Relaxed surfaces of Y17N21Zr2 (C2/m)

Miller indices refer to the conventional cell with roughly a = 94.1 Å, b = 3.4 Å, c = 3.4 Å, beta = 90.4°. A slab's termination, or an adsorbate's site, needn't be the most stable one. Unless it was free, the lattice is the bulk crystal's, which may come from another functional.

A (100) slab (21 N, 17 Y and 2 Zr atoms), relaxed in r2SCAN:
40
Lattice="3.4404 0 0 0 3.4686 0 0 0 61.2227" pbc="T T F"
N 0 2.606 7.623
Zr 1.72 1.789 8.644
N 0 3.404 8.785
N 1.72 1.717 10.949
Y 0 3.468 11.044
Y 1.72 1.726 13.48
N 0 3.442 13.458
N 1.72 1.717 15.891
Y 0 3.454 15.923
N 0 3.453 18.348
Y 1.72 1.721 18.372
N 1.72 1.722 20.799
Y 0 3.457 20.82
Y 1.72 1.725 23.268
N 0 3.46 23.253
N 1.72 1.728 25.705
Y 0 3.463 25.716
Y 1.72 1.731 28.164
N 0 3.466 28.158
Y 0 0 30.611
N 1.72 1.734 30.611
N 0 0.003 33.064
Y 1.72 1.737 33.059
Y 0 0.006 35.507
N 1.72 1.74 35.517
N 0 0.009 37.97
Y 1.72 1.743 37.955
Y 0 0.012 40.403
N 1.72 1.746 40.423
N 0 0.015 42.875
Y 1.72 1.748 42.851
Y 0 0.014 45.3
N 1.72 1.752 45.332
Y 1.72 1.743 47.743
N 0 0.027 47.765
Y 0 0.001 50.179
N 1.72 1.751 50.274
N 0 0.064 52.437
Zr 1.72 1.679 52.579
N 0 0.863 53.599

A (51-1) slab (105 N, 85 Y and 10 Zr atoms), relaxed in r2SCAN with the first 116 atoms held:
200
Lattice="4.8855 0 0 -1.373 47.5376 0 0 0 30.5698" pbc="T T F"
N 1.089 40.546 11.948
Y 3.532 40.55 11.949
N 0.041 12.765 11.959
Y 2.483 12.758 11.959
Y 0.039 15.187 12.264
N 2.483 15.2 12.264
Y 1.089 42.98 12.253
N 3.532 42.977 12.253
Zr 1.123 25.705 12.497
N 0.047 17.617 12.56
Y 2.476 17.613 12.574
N 3.508 25.872 12.576
N 1.089 45.409 12.557
Y 3.532 45.411 12.557
N 0.633 23.464 12.707
N 1.071 28.053 12.844
Y 3.53 28.122 12.836
N 0.02 0.304 12.861
Y 2.463 0.304 12.861
Y 0.022 20.022 12.886
N 2.482 20.091 12.878
N 2.919 24.681 13.016
N 0.044 22.272 13.146
Y 1.076 30.531 13.149
Y 0.02 2.734 13.165
N 2.463 2.735 13.165
Zr 2.429 22.439 13.225
N 3.505 30.528 13.162
N 0.021 5.167 13.47
Y 2.463 5.164 13.47
N 1.069 32.944 13.458
Y 3.513 32.957 13.458
Y 0.02 7.595 13.774
N 2.463 7.599 13.774
Y 1.07 35.386 13.763
N 3.511 35.379 13.763
N 0.021 10.031 14.079
Y 2.463 10.025 14.078
N 1.069 37.81 14.067
Y 3.512 37.816 14.068
Y 0.02 12.455 14.383
N 2.464 12.462 14.383
Y 1.069 40.246 14.372
N 3.512 40.242 14.372
N 0.021 14.897 14.688
Y 2.462 14.884 14.688
N 1.069 42.674 14.676
Y 3.512 42.677 14.677
Zr 3.546 25.402 14.921
Y 0.013 17.31 14.997
N 2.47 17.313 14.984
N 1.045 25.569 15
Y 1.07 45.107 14.981
N 3.512 45.106 14.981
N 3.056 23.16 15.13
Y 0 0 15.285
N 2.443 0 15.285
Y 2.445 19.719 15.31
N 0.019 19.788 15.302
N 3.494 27.75 15.268
Y 1.067 27.819 15.26
N 0.457 24.378 15.439
N 0 2.432 15.589
Y 2.443 2.43 15.589
N 2.467 21.969 15.57
Zr -0.034 22.136 15.649
N 1.042 30.224 15.586
Y 3.499 30.228 15.572
Y 0 4.861 15.893
N 2.443 4.864 15.893
N 3.492 32.641 15.882
Y 1.051 32.654 15.882
N 0.001 7.295 16.198
Y 2.443 7.291 16.197
N 1.049 35.076 16.187
Y 3.492 35.083 16.187
Y 0 9.721 16.502
N 2.443 9.727 16.502
Y 1.049 37.513 16.492
N 3.492 37.507 16.491
N 0.001 12.158 16.806
Y 2.443 12.151 16.806
N 1.049 39.939 16.796
Y 3.492 39.943 16.796
Y -0.001 14.58 17.112
N 2.443 14.593 17.112
Y 1.049 42.373 17.1
N 3.492 42.37 17.1
Zr 1.083 25.098 17.345
N 0.007 17.01 17.408
Y 2.436 17.006 17.421
N 3.468 25.265 17.424
N 1.049 44.802 17.404
Y 3.492 44.804 17.404
N 0.593 22.857 17.554
Y -0.018 19.415 17.734
N 2.442 19.484 17.726
N 1.031 27.446 17.691
Y 3.49 27.515 17.683
Y 1.05 47.234 17.709
N 3.492 47.234 17.709
N 2.879 24.074 17.863
Y -0.02 2.127 18.013
N 2.423 2.128 18.013
N 0.004 21.665 17.994
Y 1.036 29.924 17.996
N 3.465 29.921 18.01
Zr 2.389 21.832 18.072
N -0.019 4.56 18.317
Y 2.423 4.557 18.317
N 1.029 32.337 18.306
Y 3.473 32.35 18.306
Y -0.02 6.988 18.621
N 2.423 6.992 18.621
Y 1.03 34.779 18.611
N 3.471 34.772 18.611
N 3.782 26.416 7.948
Zr 1.144 26.433 8.146
N 1.173 28.55 8.121
Y 3.573 28.772 8.109
N 2.937 25.33 8.314
N 3.548 31.116 8.385
Y 1.111 31.239 8.371
N 1.095 33.528 8.684
Y 3.536 33.624 8.668
Y 1.087 36.037 8.973
N 3.529 35.97 8.999
N 1.086 38.401 9.309
Y 3.528 38.447 9.276
N 3.53 40.831 9.62
Y 1.088 40.864 9.587
N 1.088 43.259 9.927
Y 3.532 43.286 9.894
Zr 3.661 26.071 10.172
Y 1.089 45.712 10.198
N 3.531 45.693 10.232
N 0.635 25.029 10.299
N 1.098 26.355 10.302
N 3.558 28.429 10.416
Y 0.02 0.603 10.501
N 2.462 0.588 10.537
Y 1.111 28.544 10.508
N 1.091 30.894 10.693
Y 3.541 30.9 10.736
N 0.02 3.022 10.842
Y 2.463 3.032 10.805
Y 1.085 33.309 11.047
N 3.529 33.277 10.997
Y 0.021 5.461 11.108
N 2.464 5.455 11.147
N 1.081 35.7 11.302
Y 3.524 35.72 11.344
Y 2.466 7.892 11.412
N 0.024 7.888 11.451
N 3.525 38.123 11.609
Y 0.028 10.324 11.703
Y 1.082 38.137 11.651
N 2.472 10.317 11.754
N 1.04 37.22 18.816
Y 2.431 9.4 18.918
Y 3.484 37.214 18.867
N -0.012 9.415 18.96
N 3.488 39.65 19.119
Y -0.012 11.817 19.226
Y 1.046 39.646 19.158
N 2.431 11.837 19.267
N 1.048 42.083 19.422
Y 2.427 14.228 19.523
Y 3.491 42.076 19.461
N -0.017 14.261 19.573
N 3.492 44.515 19.728
Y -0.029 16.637 19.834
Y 1.049 44.506 19.765
N 2.422 16.644 19.876
N 1.05 46.949 20.032
Y 2.402 18.993 20.062
Y 3.492 46.935 20.069
N -0.046 19.109 20.153
N -0.019 1.845 20.337
N 2.415 21.182 20.268
N 2.877 22.509 20.271
Y 2.423 1.825 20.372
Zr -0.149 21.467 20.398
N 2.424 4.279 20.642
Y -0.019 4.252 20.675
N -0.017 6.707 20.949
Y 2.424 6.674 20.983
Y -0.015 9.091 21.294
N 2.427 9.137 21.261
Y 2.426 11.5 21.597
N -0.017 11.568 21.571
Y -0.024 13.914 21.902
N 2.418 14.009 21.885
Y 2.401 16.299 22.199
N -0.035 16.422 22.185
N 0.575 22.208 22.255
N 2.34 18.987 22.449
Zr 2.368 21.104 22.424
Y -0.061 18.765 22.461
N -0.269 21.122 22.622
